Relaxed structures from a DFT study of these cases:
- MoCl5 adsorbed on a full inhibitor layer of bis(dimethylamino)dimethylsilane (bound by SiMe2(NMe2)2 + H* → SiC4H12N* + C2H7N; 1.7 per nm²) on amorphous HfO2 with 6.7 OH per nm²
- the reaction O-H* + MoCl5 → O-MoCl4* + HCl at a full inhibitor layer of bis(dimethylamino)dimethylsilane (bound by SiMe2(NMe2)2 + H* → SiC4H12N* + C2H7N; 1.7 per nm²) on amorphous HfO2 with 6.7 OH per nm²
- the reaction MoCl5 → MoCl4* + Cl* at a full inhibitor layer of bis(dimethylamino)dimethylsilane (bound by SiMe2(NMe2)2 + H* → SiC4H12N* + C2H7N; 1.7 per nm²) on amorphous HfO2 with 6.7 OH per nm²
- the reaction O-[C4H12NSi]* + MoCl5 → O-MoCl4* + [C4H12NSi]Cl at a full inhibitor layer of bis(dimethylamino)dimethylsilane (bound by SiMe2(NMe2)2 + H* → SiC4H12N* + C2H7N; 1.7 per nm²) on amorphous HfO2 with 6.7 OH per nm²
- MoCl5 adsorbed on a full inhibitor layer of bis(dimethylamino)dimethylsilane (bound by SiMe2(NMe2)2 + H* → SiC4H12N* + C2H7N; 1.7 per nm²), less one molecule per cell, on amorphous HfO2 with 6.7 OH per nm²
- the reaction MoCl5 → MoCl4* + Cl* at a full inhibitor layer of bis(dimethylamino)dimethylsilane (bound by SiMe2(NMe2)2 + H* → SiC4H12N* + C2H7N; 1.7 per nm²), less one molecule per cell, on amorphous HfO2 with 6.7 OH per nm²
- the reaction O-H* + MoCl5 → O-MoCl4* + HCl at a full inhibitor layer of bis(dimethylamino)dimethylsilane (bound by SiMe2(NMe2)2 + H* → SiC4H12N* + C2H7N; 1.7 per nm²), less one molecule per cell, on amorphous HfO2 with 6.7 OH per nm²
- the reaction O-[C4H12NSi]* + MoCl5 → O-MoCl4* + [C4H12NSi]Cl at a full inhibitor layer of bis(dimethylamino)dimethylsilane (bound by SiMe2(NMe2)2 + H* → SiC4H12N* + C2H7N; 1.7 per nm²), less one molecule per cell, on amorphous HfO2 with 6.7 OH per nm²

They can include metastable forms and reference structures, such as a clean host or a free molecule. Learned potentials proposed many of the starting structures, and made any amorphous part.

A slab (C4Cl5H25Hf28MoNO63Si, net moment 1 μB), relaxed in r2SCAN+rVV10 with the first 49 atoms held:
128
Lattice="11.0452 0 0 -0.3012 10.8186 0 0 0 30" pbc="T T F"
H 3.936 6.808 6
O 4.147 7.473 6.655
H 0.503 1.544 7.021
H 2.618 3.776 7.005
O 1.034 0.885 7.479
O 1.971 3.436 7.627
H 6.892 8.544 7.691
O 1.544 9.102 7.87
O 9.528 8.735 8.066
Hf 3.057 7.979 8.209
H 4.377 10.627 8.22
O 2.018 6.307 8.3
O 4.565 9.685 8.312
O 6.901 8.257 8.61
Hf -0.088 9.996 8.559
O 10.165 4.413 8.75
Hf 2.333 1.742 8.914
O 4.261 1.958 8.916
Hf 1.026 4.792 8.981
H 6.879 6.044 8.958
O 9.872 0.572 9.287
O 6.962 5.309 9.578
O 7.571 2.533 9.751
Hf 8.725 8.243 9.782
O 1.72 0.124 9.932
Hf 5.617 9.168 10.042
O 1.548 3.061 10.13
Hf 8.717 4.309 10.109
O 3.958 7.954 10.117
Hf 5.618 2.347 10.356
O 9.403 6.454 10.389
O 10.53 9.066 10.431
O 5.564 0.263 10.567
Hf 8.797 1.012 10.78
O 7.66 9.826 10.836
O 0.983 5.385 10.872
O 5.046 4.194 10.951
O 6.887 7.56 10.973
O 9.74 2.813 11.216
Hf 6.206 5.764 11.69
O 1.466 8.172 11.661
Hf 0.733 10.249 11.7
Hf -0.152 6.857 11.828
Hf 0.517 3.438 11.92
O 7.726 4.499 11.956
O 4.279 2.079 12.061
O 6.846 1.814 12.203
Hf 3.387 7.977 12.179
O 5.192 9.052 12.168
O 10.005 0.178 12.235
O 0.982 1.472 12.347
O 4.176 6.114 12.337
O 2.791 10.174 12.539
Hf 5.178 0.307 12.639
O 10.3 5.038 12.598
Hf 4.034 3.99 12.792
O 9.406 8.108 12.787
Hf 7.379 8.702 12.755
O 2.082 3.875 13.149
O 6.744 6.886 13.471
O 6.705 10.463 13.512
Hf 7.492 3.121 13.614
O 5.794 4.262 13.599
O 0.456 9.903 13.729
O 0.38 6.874 13.921
Hf 10.792 1.057 14.012
O 8.861 1.698 14.232
O -0.078 3.151 14.221
O 3.012 8.114 14.244
O 4.415 0.168 14.503
Hf 10.219 5.15 14.587
Hf 2.262 10.083 14.746
O 8.282 4.686 14.81
Hf 10.158 8.585 14.755
O 7.949 8.765 14.844
H 5.81 4.864 14.903
O 3.203 5.217 15.006
O 1.556 1.231 15.085
O 6.573 1.879 15.084
Hf 7.918 0.131 15.194
O 3.896 2.875 15.181
Hf 1.856 3.325 15.15
Hf 7.403 6.702 15.375
Hf 1.922 6.8 15.376
O 9.649 10.508 15.382
O 9.447 6.834 15.626
O 0.748 5.044 15.814
O 5.882 5.306 15.83
O 0.989 8.614 15.864
Hf 4.921 1.36 16.068
O 6.117 10.659 16.626
O 3.109 10.725 16.687
Hf 4.19 4.673 16.776
O 6.478 7.716 16.844
H 6.007 9.721 16.88
O 2.381 3.549 17.217
O 2.948 6.452 17.172
H 2.786 0.072 17.4
H 5.879 7.211 17.411
Cl 8.937 1.796 17.493
O 5.039 2.824 17.541
H 1.68 4.031 17.671
H 7.835 4.524 17.785
H 3.12 6.921 17.99
H 8.065 6.18 18.387
Cl 8.477 9.526 18.433
H 5.427 2.942 18.461
O 4.979 5.491 18.468
Cl 0.601 10.211 18.596
C 7.837 5.15 18.683
Mo 10.087 0.521 19.011
H 8.655 4.817 19.325
Si 6.169 5.133 19.51
Cl 0.179 2.482 19.583
N 5.826 3.475 20.03
H 7.822 2.841 20.119
H 3.768 3.87 20.207
H 6.628 1.58 20.456
H 4.23 2.2 20.551
C 6.868 2.64 20.603
H 6.347 7.325 20.618
C 4.533 3.246 20.671
C 6.128 6.308 20.954
Cl 9.349 0.357 21.12
H 5.147 6.317 21.433
H 6.99 2.803 21.683
H 4.564 3.466 21.746
H 6.872 6.043 21.71

A slab (C4Cl5H25Hf28MoNO63Si, net moment 1 μB), relaxed in r2SCAN+rVV10 with the first 49 atoms held:
128
Lattice="11.0452 0 0 -0.3012 10.8186 0 0 0 30" pbc="T T F"
H 3.936 6.808 6
O 4.147 7.473 6.655
H 0.503 1.544 7.021
H 2.618 3.776 7.005
O 1.034 0.885 7.479
O 1.971 3.436 7.627
H 6.892 8.544 7.691
O 1.544 9.102 7.87
O 9.528 8.735 8.066
Hf 3.057 7.979 8.209
H 4.377 10.627 8.22
O 2.018 6.307 8.3
O 4.565 9.685 8.312
O 6.901 8.257 8.61
Hf -0.088 9.996 8.559
O 10.165 4.413 8.75
Hf 2.333 1.742 8.914
O 4.261 1.958 8.916
Hf 1.026 4.792 8.981
H 6.879 6.044 8.958
O 9.872 0.572 9.287
O 6.962 5.309 9.578
O 7.571 2.533 9.751
Hf 8.725 8.243 9.782
O 1.72 0.124 9.932
Hf 5.617 9.168 10.042
O 1.548 3.061 10.13
Hf 8.717 4.309 10.109
O 3.958 7.954 10.117
Hf 5.618 2.347 10.356
O 9.403 6.454 10.389
O 10.53 9.066 10.431
O 5.564 0.263 10.567
Hf 8.797 1.012 10.78
O 7.66 9.826 10.836
O 0.983 5.385 10.872
O 5.046 4.194 10.951
O 6.887 7.56 10.973
O 9.74 2.813 11.216
Hf 6.206 5.764 11.69
O 1.466 8.172 11.661
Hf 0.733 10.249 11.7
Hf -0.152 6.857 11.828
Hf 0.517 3.438 11.92
O 7.726 4.499 11.956
O 4.279 2.079 12.061
O 6.846 1.814 12.203
Hf 3.387 7.977 12.179
O 5.192 9.052 12.168
O 10.005 0.143 12.231
O 1.009 1.467 12.324
O 4.165 6.135 12.348
O 2.817 10.205 12.522
Hf 5.247 0.336 12.608
O 10.306 5.058 12.603
Hf 7.376 8.696 12.737
Hf 4.037 3.969 12.801
O 9.392 8.095 12.779
O 2.084 3.909 13.13
O 6.733 6.879 13.461
O 6.738 10.473 13.472
Hf 7.506 3.136 13.623
O 5.802 4.283 13.582
O 0.494 9.844 13.802
Hf 10.797 1.048 13.968
O 0.374 6.925 13.984
O 8.878 1.716 14.198
O -0.065 3.139 14.184
O 2.882 8.199 14.324
O 4.506 0.278 14.447
Hf 10.214 5.153 14.585
Hf 2.396 10.266 14.616
O 8.282 4.652 14.807
Hf 10.045 8.571 14.754
O 7.924 8.762 14.808
H 5.793 4.839 14.887
O 1.602 1.243 15.006
O 3.226 5.207 14.96
Hf 7.919 0.155 15.148
O 6.634 1.917 15.117
O 3.914 2.878 15.131
Hf 1.876 3.306 15.121
O 9.622 10.531 15.318
Hf 2.003 6.68 15.388
Hf 7.34 6.689 15.369
O 9.376 6.796 15.554
O 0.764 5.014 15.773
O 5.873 5.271 15.823
Hf 4.98 1.414 16.138
O 0.679 8.399 16.395
O 3.175 10.741 16.582
O 6.319 7.781 16.71
O 6.212 10.711 16.665
Hf 4.239 4.576 16.83
H 6.078 9.768 16.898
O 3.085 6.42 17.122
O 2.359 3.577 17.19
H 5.645 7.345 17.246
H 2.558 10.807 17.328
O 5.024 2.807 17.541
H 7.855 4.404 17.472
H 1.686 4.143 17.593
Cl 9.054 8.813 17.783
Cl 0.727 0.24 18.03
H 8.192 6.065 18.048
H 3.047 6.908 17.96
Mo 0.336 8.709 18.215
C 7.951 5.04 18.357
O 5.069 5.401 18.507
Cl 0.242 6.373 18.609
H 5.668 2.953 18.916
H 8.821 4.715 18.933
Cl 2.587 8.753 18.966
H 7.951 2.464 19.343
Si 6.392 5.077 19.353
N 6.086 3.304 19.85
C 7.263 2.476 20.185
H 6.944 1.455 20.395
Cl 10.745 8.971 20.461
H 4.167 3.791 20.566
H 6.852 7.092 20.622
H 4.692 2.131 20.917
C 5.012 3.171 20.862
C 6.553 6.077 20.897
H 7.772 2.879 21.061
H 5.612 6.145 21.446
H 7.326 5.688 21.565
H 5.379 3.493 21.836

A slab (C4H25Hf28NO63Si), relaxed in r2SCAN+rVV10 with the first 49 atoms held:
122
Lattice="11.0452 0 0 -0.3012 10.8186 0 0 0 30" pbc="T T F"
H 3.936 6.808 6
O 4.147 7.473 6.655
H 0.503 1.544 7.021
H 2.618 3.776 7.005
O 1.034 0.885 7.479
O 1.971 3.436 7.627
H 6.892 8.544 7.691
O 1.544 9.102 7.87
O 9.528 8.735 8.066
Hf 3.057 7.979 8.209
H 4.377 10.627 8.22
O 2.018 6.307 8.3
O 4.565 9.685 8.312
O 6.901 8.257 8.61
Hf -0.088 9.996 8.559
O 10.165 4.413 8.75
Hf 2.333 1.742 8.914
O 4.261 1.958 8.916
Hf 1.026 4.792 8.981
H 6.879 6.044 8.958
O 9.872 0.572 9.287
O 6.962 5.309 9.578
O 7.571 2.533 9.751
Hf 8.725 8.243 9.782
O 1.72 0.124 9.932
Hf 5.617 9.168 10.042
O 1.548 3.061 10.13
Hf 8.717 4.309 10.109
O 3.958 7.954 10.117
Hf 5.618 2.347 10.356
O 9.403 6.454 10.389
O 10.53 9.066 10.431
O 5.564 0.263 10.567
Hf 8.797 1.012 10.78
O 7.66 9.826 10.836
O 0.983 5.385 10.872
O 5.046 4.194 10.951
O 6.887 7.56 10.973
O 9.74 2.813 11.216
Hf 6.206 5.764 11.69
O 1.466 8.172 11.661
Hf 0.733 10.249 11.7
Hf -0.152 6.857 11.828
Hf 0.517 3.438 11.92
O 7.726 4.499 11.956
O 4.279 2.079 12.061
O 6.846 1.814 12.203
Hf 3.387 7.977 12.179
O 5.192 9.052 12.168
O 9.958 0.163 12.263
O 0.983 1.479 12.341
O 4.175 6.114 12.331
O 2.795 10.177 12.546
Hf 5.152 0.299 12.636
O 10.298 5.04 12.599
Hf 7.388 8.703 12.74
Hf 4.03 3.997 12.779
O 9.411 8.092 12.791
O 2.086 3.888 13.155
O 6.745 6.888 13.466
O 6.693 10.461 13.483
Hf 7.485 3.129 13.606
O 5.784 4.261 13.606
O 0.453 9.905 13.731
O 0.393 6.872 13.923
Hf 10.791 1.063 13.991
O -0.069 3.156 14.228
O 3.018 8.108 14.243
O 8.865 1.729 14.257
O 4.435 0.141 14.529
Hf 10.226 5.156 14.584
O 8.283 4.703 14.804
Hf 10.162 8.599 14.752
O 7.95 8.77 14.828
Hf 2.255 10.087 14.761
H 5.798 4.893 14.906
O 3.207 5.201 15.018
Hf 7.913 0.135 15.136
O 1.573 1.226 15.071
O 6.569 1.874 15.086
Hf 1.864 3.324 15.149
O 3.902 2.859 15.228
Hf 7.418 6.707 15.367
Hf 1.934 6.802 15.376
O 9.631 10.523 15.396
O 9.457 6.845 15.624
O 0.748 5.05 15.824
O 5.877 5.331 15.833
O 0.999 8.617 15.867
Hf 4.932 1.342 16.083
O 3.113 10.694 16.709
O 6.242 10.703 16.696
Hf 4.201 4.645 16.786
O 6.584 7.721 16.9
H 6.141 9.764 16.954
O 2.35 3.588 17.238
O 2.976 6.439 17.179
H 2.498 10.781 17.442
H 5.968 7.221 17.451
O 5.013 2.789 17.569
H 1.673 4.19 17.57
H 7.88 4.343 17.706
H 3.153 6.927 17.986
H 8.125 6.027 18.212
H 5.421 2.895 18.491
O 5.029 5.431 18.486
C 7.902 5.016 18.569
H 8.732 4.724 19.215
Si 6.264 5.039 19.459
H 7.886 2.606 19.797
N 5.942 3.378 19.99
H 3.932 3.828 20.401
H 6.704 1.483 20.473
C 7.028 2.529 20.462
H 6.543 7.218 20.578
H 4.4 2.158 20.743
C 4.734 3.2 20.792
C 6.318 6.202 20.913
H 5.357 6.231 21.432
H 7.352 2.786 21.481
H 7.085 5.914 21.636
H 4.895 3.454 21.849

A slab (C4Cl5H25Hf28MoNO63Si, net moment 1 μB), relaxed in r2SCAN+rVV10 with the first 49 atoms held:
128
Lattice="11.0452 0 0 -0.3012 10.8186 0 0 0 30" pbc="T T F"
H 3.936 6.808 6
O 4.147 7.473 6.655
H 0.503 1.544 7.021
H 2.618 3.776 7.005
O 1.034 0.885 7.479
O 1.971 3.436 7.627
H 6.892 8.544 7.691
O 1.544 9.102 7.87
O 9.528 8.735 8.066
Hf 3.057 7.979 8.209
H 4.377 10.627 8.22
O 2.018 6.307 8.3
O 4.565 9.685 8.312
O 6.901 8.257 8.61
Hf -0.088 9.996 8.559
O 10.165 4.413 8.75
Hf 2.333 1.742 8.914
O 4.261 1.958 8.916
Hf 1.026 4.792 8.981
H 6.879 6.044 8.958
O 9.872 0.572 9.287
O 6.962 5.309 9.578
O 7.571 2.533 9.751
Hf 8.725 8.243 9.782
O 1.72 0.124 9.932
Hf 5.617 9.168 10.042
O 1.548 3.061 10.13
Hf 8.717 4.309 10.109
O 3.958 7.954 10.117
Hf 5.618 2.347 10.356
O 9.403 6.454 10.389
O 10.53 9.066 10.431
O 5.564 0.263 10.567
Hf 8.797 1.012 10.78
O 7.66 9.826 10.836
O 0.983 5.385 10.872
O 5.046 4.194 10.951
O 6.887 7.56 10.973
O 9.74 2.813 11.216
Hf 6.206 5.764 11.69
O 1.466 8.172 11.661
Hf 0.733 10.249 11.7
Hf -0.152 6.857 11.828
Hf 0.517 3.438 11.92
O 7.726 4.499 11.956
O 4.279 2.079 12.061
O 6.846 1.814 12.203
Hf 3.387 7.977 12.179
O 5.192 9.052 12.168
O 9.957 0.168 12.249
O 0.985 1.479 12.33
O 4.2 6.118 12.36
O 2.804 10.177 12.548
O 10.284 5.036 12.586
Hf 5.169 0.297 12.656
Hf 7.399 8.729 12.739
Hf 4.034 3.989 12.798
O 9.413 8.123 12.78
O 2.087 3.889 13.15
O 6.867 6.839 13.42
O 6.693 10.457 13.543
Hf 7.455 3.119 13.622
O 5.765 4.238 13.691
O 0.456 9.9 13.712
O 0.375 6.857 13.897
Hf 10.784 1.064 13.97
O -0.085 3.157 14.209
O 2.983 8.104 14.225
O 8.846 1.729 14.271
O 4.433 0.144 14.544
Hf 10.199 5.144 14.569
Hf 10.16 8.594 14.741
Hf 2.241 10.095 14.746
O 8.243 4.718 14.793
O 7.936 8.759 14.854
O 1.552 1.231 15.05
H 5.826 4.893 15.04
O 3.184 5.183 15.026
O 6.542 1.792 15.144
Hf 1.834 3.334 15.143
Hf 7.953 0.166 15.224
O 3.858 2.823 15.195
Hf 7.4 6.719 15.321
Hf 1.894 6.795 15.343
O 9.65 10.509 15.319
O 9.438 6.825 15.566
O 5.513 7.897 15.628
O 0.725 5.048 15.822
O 0.966 8.599 15.847
H 5.469 8.852 15.8
O 5.893 5.394 15.937
H 4.704 7.492 15.981
Hf 4.846 1.399 16.118
O 6.031 10.308 16.656
O 3.075 10.674 16.67
Hf 4.171 4.687 16.844
O 3.144 6.655 17.016
O 2.388 3.526 17.221
O 5.235 2.986 17.406
H 2.573 10.619 17.488
Cl 8.458 0.812 17.768
H 1.714 3.954 17.759
Cl 7.759 7.993 17.813
H 3.224 7.093 17.87
H 7.214 5.106 18.109
H 5.788 3.08 18.259
H 8.308 3.735 18.349
Mo 6.345 9.913 18.394
O 4.556 5.278 18.707
C 7.66 4.454 18.859
Cl 4.736 8.415 18.992
Cl 5.155 0.718 19.151
H 8.278 5.07 19.526
N 6.604 3.742 19.587
Si 5.241 4.76 20.088
H 7.89 2.182 20.17
H 3.709 2.846 20.444
Cl 7.492 9.952 20.381
C 7.196 2.893 20.623
H 6.594 6.775 20.626
C 4.024 3.713 21.028
H 6.426 2.325 21.141
H 3.134 4.314 21.235
C 5.877 6.144 21.155
H 7.753 3.486 21.362
H 5.07 6.79 21.509
H 4.407 3.36 21.987
H 6.377 5.731 22.036

A slab (C4Cl5H25Hf28MoNO63Si, net moment 1 μB), relaxed in r2SCAN+rVV10 with the first 49 atoms held:
128
Lattice="11.0452 0 0 -0.3012 10.8186 0 0 0 30" pbc="T T F"
H 3.936 6.808 6
O 4.147 7.473 6.655
H 0.503 1.544 7.021
H 2.618 3.776 7.005
O 1.034 0.885 7.479
O 1.971 3.436 7.627
H 6.892 8.544 7.691
O 1.544 9.102 7.87
O 9.528 8.735 8.066
Hf 3.057 7.979 8.209
H 4.377 10.627 8.22
O 2.018 6.307 8.3
O 4.565 9.685 8.312
O 6.901 8.257 8.61
Hf -0.088 9.996 8.559
O 10.165 4.413 8.75
Hf 2.333 1.742 8.914
O 4.261 1.958 8.916
Hf 1.026 4.792 8.981
H 6.879 6.044 8.958
O 9.872 0.572 9.287
O 6.962 5.309 9.578
O 7.571 2.533 9.751
Hf 8.725 8.243 9.782
O 1.72 0.124 9.932
Hf 5.617 9.168 10.042
O 1.548 3.061 10.13
Hf 8.717 4.309 10.109
O 3.958 7.954 10.117
Hf 5.618 2.347 10.356
O 9.403 6.454 10.389
O 10.53 9.066 10.431
O 5.564 0.263 10.567
Hf 8.797 1.012 10.78
O 7.66 9.826 10.836
O 0.983 5.385 10.872
O 5.046 4.194 10.951
O 6.887 7.56 10.973
O 9.74 2.813 11.216
Hf 6.206 5.764 11.69
O 1.466 8.172 11.661
Hf 0.733 10.249 11.7
Hf -0.152 6.857 11.828
Hf 0.517 3.438 11.92
O 7.726 4.499 11.956
O 4.279 2.079 12.061
O 6.846 1.814 12.203
Hf 3.387 7.977 12.179
O 5.192 9.052 12.168
O 9.977 0.184 12.259
O 4.182 6.13 12.343
O 1.014 1.483 12.362
O 10.293 5.038 12.603
O 2.795 10.197 12.582
Hf 5.158 0.31 12.674
Hf 7.381 8.711 12.743
Hf 4.044 3.96 12.831
O 9.406 8.102 12.785
O 2.073 3.999 13.152
O 6.762 6.911 13.468
O 6.667 10.467 13.522
Hf 7.526 3.177 13.565
O 5.831 4.328 13.585
O 0.43 9.898 13.694
O 0.38 6.888 13.92
Hf 10.809 1.07 14.008
O 8.881 1.733 14.241
O -0.029 3.147 14.212
O 3.023 8.092 14.219
Hf 10.245 5.162 14.59
O 4.403 0.091 14.687
Hf 10.152 8.597 14.742
Hf 2.225 10.056 14.65
O 3.908 2.817 14.804
O 8.302 4.714 14.813
O 7.964 8.792 14.827
H 5.775 4.96 14.904
O 6.588 1.944 15.002
O 1.637 1.17 15.103
Hf 1.89 3.338 15.131
O 3.234 5.231 15.113
Hf 7.937 0.161 15.151
Hf 7.44 6.737 15.381
Hf 1.927 6.8 15.378
O 9.648 10.521 15.384
O 9.486 6.854 15.631
O 0.781 5.045 15.799
O 5.856 5.433 15.814
O 1.047 8.674 15.816
Hf 4.965 1.604 15.976
O 6.564 0.098 16.709
Hf 4.227 4.921 16.919
O 6.705 7.73 16.951
O 2.638 3.499 17.107
H 6.137 10.046 17.121
O 2.917 6.619 17.199
H 8.232 3.856 17.345
O 3.664 0.386 17.4
O 5.231 3.089 17.41
Cl 10.534 2.179 17.461
H 6.112 7.303 17.585
H 0.052 1.054 17.829
H 7.736 5.499 17.784
H 2.283 3.14 17.93
H 2.947 7.188 17.982
H 5.984 3.313 18.078
C 8.074 4.54 18.184
O 5.039 5.702 18.566
H 9.034 4.716 18.684
Cl 0.684 10.107 18.767
Mo 3.177 0.06 19.009
N 7.069 4.013 19.113
H 7.954 2.114 19.342
Cl 3.422 8.682 19.536
H 7.535 7.193 19.592
Si 6.002 5.249 19.807
Cl 2.206 1.978 19.903
C 7.639 2.962 19.957
Cl 5.021 0.602 20.279
C 6.972 6.719 20.399
H 8.517 3.317 20.511
H 6.895 2.605 20.666
H 4.542 3.536 20.837
H 6.297 7.474 20.811
C 5.009 4.469 21.163
H 7.678 6.44 21.185
H 4.211 5.154 21.461
H 5.608 4.256 22.051

A slab (C4Cl4H24Hf28MoNO63Si, net moment 1 μB), relaxed in r2SCAN+rVV10 with the first 49 atoms held:
126
Lattice="11.0452 0 0 -0.3012 10.8186 0 0 0 30" pbc="T T F"
H 3.936 6.808 6
O 4.147 7.473 6.655
H 0.503 1.544 7.021
H 2.618 3.776 7.005
O 1.034 0.885 7.479
O 1.971 3.436 7.627
H 6.892 8.544 7.691
O 1.544 9.102 7.87
O 9.528 8.735 8.066
Hf 3.057 7.979 8.209
H 4.377 10.627 8.22
O 2.018 6.307 8.3
O 4.565 9.685 8.312
O 6.901 8.257 8.61
Hf -0.088 9.996 8.559
O 10.165 4.413 8.75
Hf 2.333 1.742 8.914
O 4.261 1.958 8.916
Hf 1.026 4.792 8.981
H 6.879 6.044 8.958
O 9.872 0.572 9.287
O 6.962 5.309 9.578
O 7.571 2.533 9.751
Hf 8.725 8.243 9.782
O 1.72 0.124 9.932
Hf 5.617 9.168 10.042
O 1.548 3.061 10.13
Hf 8.717 4.309 10.109
O 3.958 7.954 10.117
Hf 5.618 2.347 10.356
O 9.403 6.454 10.389
O 10.53 9.066 10.431
O 5.564 0.263 10.567
Hf 8.797 1.012 10.78
O 7.66 9.826 10.836
O 0.983 5.385 10.872
O 5.046 4.194 10.951
O 6.887 7.56 10.973
O 9.74 2.813 11.216
Hf 6.206 5.764 11.69
O 1.466 8.172 11.661
Hf 0.733 10.249 11.7
Hf -0.152 6.857 11.828
Hf 0.517 3.438 11.92
O 7.726 4.499 11.956
O 4.279 2.079 12.061
O 6.846 1.814 12.203
Hf 3.387 7.977 12.179
O 5.192 9.052 12.168
O 9.971 0.183 12.262
O 4.181 6.127 12.346
O 1.003 1.49 12.357
O 10.294 5.04 12.604
O 2.785 10.192 12.572
Hf 5.159 0.304 12.654
Hf 7.382 8.704 12.745
Hf 4.042 3.957 12.826
O 9.407 8.102 12.791
O 2.069 4.006 13.145
O 6.751 6.905 13.469
O 6.683 10.468 13.506
Hf 7.521 3.171 13.568
O 5.827 4.316 13.585
O 0.436 9.905 13.71
O 0.387 6.896 13.925
Hf 10.798 1.07 14.004
O -0.046 3.153 14.234
O 3.013 8.099 14.231
O 8.867 1.731 14.271
O 4.431 0.069 14.608
Hf 10.247 5.172 14.591
Hf 2.228 10.068 14.691
O 3.897 2.803 14.807
O 8.301 4.711 14.821
Hf 10.152 8.599 14.75
O 7.954 8.784 14.835
H 5.778 4.917 14.924
O 6.566 1.936 15.007
O 1.608 1.206 15.083
Hf 1.886 3.349 15.12
O 3.225 5.212 15.129
Hf 7.92 0.139 15.154
Hf 7.44 6.708 15.381
Hf 1.936 6.806 15.403
O 9.635 10.528 15.392
O 9.481 6.853 15.629
O 0.777 5.065 15.8
O 5.867 5.368 15.841
O 1.034 8.669 15.842
Hf 4.939 1.538 15.938
O 6.518 0.067 16.704
O 3.309 0.016 16.937
Hf 4.216 4.85 16.924
O 6.754 7.644 16.99
O 2.535 3.537 17.131
H 6.073 10.035 17.15
O 2.995 6.615 17.206
O 5.089 2.953 17.43
H 7.719 4.609 17.546
H 6.162 7.224 17.627
H 8.2 2.923 17.676
H 2.305 2.928 17.845
H 3.118 7.191 17.973
H 5.813 3.102 18.183
C 7.993 3.829 18.257
Cl 0.919 1.115 18.52
O 5.099 5.552 18.576
Mo 2.496 10.522 18.569
H 8.912 4.124 18.777
Cl 1.076 8.834 19.127
Cl 4.264 9.029 19.063
N 6.882 3.586 19.185
H 7.893 6.677 19.3
H 7.44 1.594 19.558
Si 6.069 5.06 19.788
Cl 3.716 1.131 20.083
C 7.216 2.507 20.118
C 7.324 6.371 20.18
H 6.824 7.263 20.566
H 8.092 2.75 20.732
H 6.373 2.299 20.774
H 8.031 6.031 20.942
H 4.357 3.793 21.052
C 5.06 4.599 21.274
H 4.474 5.469 21.581
H 5.672 4.295 22.126

A slab (C4Cl5H25Hf28MoNO63Si, net moment 1 μB), relaxed in r2SCAN+rVV10 with the first 49 atoms held:
128
Lattice="11.0452 0 0 -0.3012 10.8186 0 0 0 30" pbc="T T F"
H 3.936 6.808 6
O 4.147 7.473 6.655
H 0.503 1.544 7.021
H 2.618 3.776 7.005
O 1.034 0.885 7.479
O 1.971 3.436 7.627
H 6.892 8.544 7.691
O 1.544 9.102 7.87
O 9.528 8.735 8.066
Hf 3.057 7.979 8.209
H 4.377 10.627 8.22
O 2.018 6.307 8.3
O 4.565 9.685 8.312
O 6.901 8.257 8.61
Hf -0.088 9.996 8.559
O 10.165 4.413 8.75
Hf 2.333 1.742 8.914
O 4.261 1.958 8.916
Hf 1.026 4.792 8.981
H 6.879 6.044 8.958
O 9.872 0.572 9.287
O 6.962 5.309 9.578
O 7.571 2.533 9.751
Hf 8.725 8.243 9.782
O 1.72 0.124 9.932
Hf 5.617 9.168 10.042
O 1.548 3.061 10.13
Hf 8.717 4.309 10.109
O 3.958 7.954 10.117
Hf 5.618 2.347 10.356
O 9.403 6.454 10.389
O 10.53 9.066 10.431
O 5.564 0.263 10.567
Hf 8.797 1.012 10.78
O 7.66 9.826 10.836
O 0.983 5.385 10.872
O 5.046 4.194 10.951
O 6.887 7.56 10.973
O 9.74 2.813 11.216
Hf 6.206 5.764 11.69
O 1.466 8.172 11.661
Hf 0.733 10.249 11.7
Hf -0.152 6.857 11.828
Hf 0.517 3.438 11.92
O 7.726 4.499 11.956
O 4.279 2.079 12.061
O 6.846 1.814 12.203
Hf 3.387 7.977 12.179
O 5.192 9.052 12.168
O 9.96 0.179 12.267
O 0.997 1.497 12.36
O 4.183 6.136 12.359
Hf 5.16 0.311 12.647
O 10.295 5.053 12.631
O 2.778 10.182 12.57
Hf 7.396 8.725 12.729
Hf 4.045 3.936 12.81
O 9.418 8.102 12.786
O 2.067 4.079 13.153
O 6.768 6.911 13.464
O 6.694 10.475 13.485
Hf 7.447 3.17 13.61
O 5.791 4.371 13.631
O 0.436 9.901 13.737
Hf 10.756 1.063 14.003
O 0.387 6.881 13.959
O -0.053 3.152 14.209
O 3.005 8.075 14.243
O 8.833 1.765 14.304
O 4.459 0.058 14.549
O 3.836 2.726 14.604
Hf 10.234 5.155 14.621
Hf 10.138 8.615 14.751
O 7.969 8.798 14.806
Hf 2.245 10.084 14.762
O 8.277 4.711 14.851
O 6.468 1.915 14.992
O 1.54 1.202 15.078
Hf 1.893 3.295 15.058
H 5.701 5.006 15.087
Hf 7.848 0.188 15.157
O 3.244 5.13 15.327
Hf 1.928 6.841 15.4
Hf 7.395 6.784 15.35
O 9.594 10.543 15.398
O 9.436 6.864 15.641
O 0.821 5.009 15.817
Hf 4.722 1.512 15.939
O 1.008 8.61 15.89
O 5.811 5.492 15.972
O 6.437 0.103 16.697
O 6.392 7.935 16.706
O 3.069 10.773 16.699
H 5.473 7.668 16.824
H 6.325 3.393 16.867
O 2.964 2.964 16.966
H 5.984 10.003 16.986
Hf 4.124 4.863 17.052
O 3.269 6.876 17.136
O 5.433 3.172 17.16
H 2.714 0.084 17.391
H 2.43 2.733 17.754
H 2.966 7.303 17.949
H 7.159 6.028 18.049
Cl 10.438 5.029 18.529
H 7.259 4.333 18.589
O 2.669 4.858 18.703
C 6.956 5.342 18.869
H 5.545 7.484 18.898
N 5.497 5.393 19.186
H 4.105 2.317 19.416
H 5.86 2.068 19.469
Cl 1.219 2.46 19.557
H 7.561 5.666 19.72
C 5.201 6.779 19.653
Mo 1.282 4.87 19.757
H 4.133 6.902 19.825
C 5.003 2.458 20.018
Cl 1.384 7.219 19.972
Si 5.253 4.212 20.527
H 5.729 7.006 20.587
H 4.878 1.879 20.937
H 7.535 3.922 21.435
Cl 3.524 4.793 21.559
C 6.6 4.358 21.792
Cl 0.363 4.67 21.872
H 6.797 5.387 22.096
H 6.292 3.804 22.681
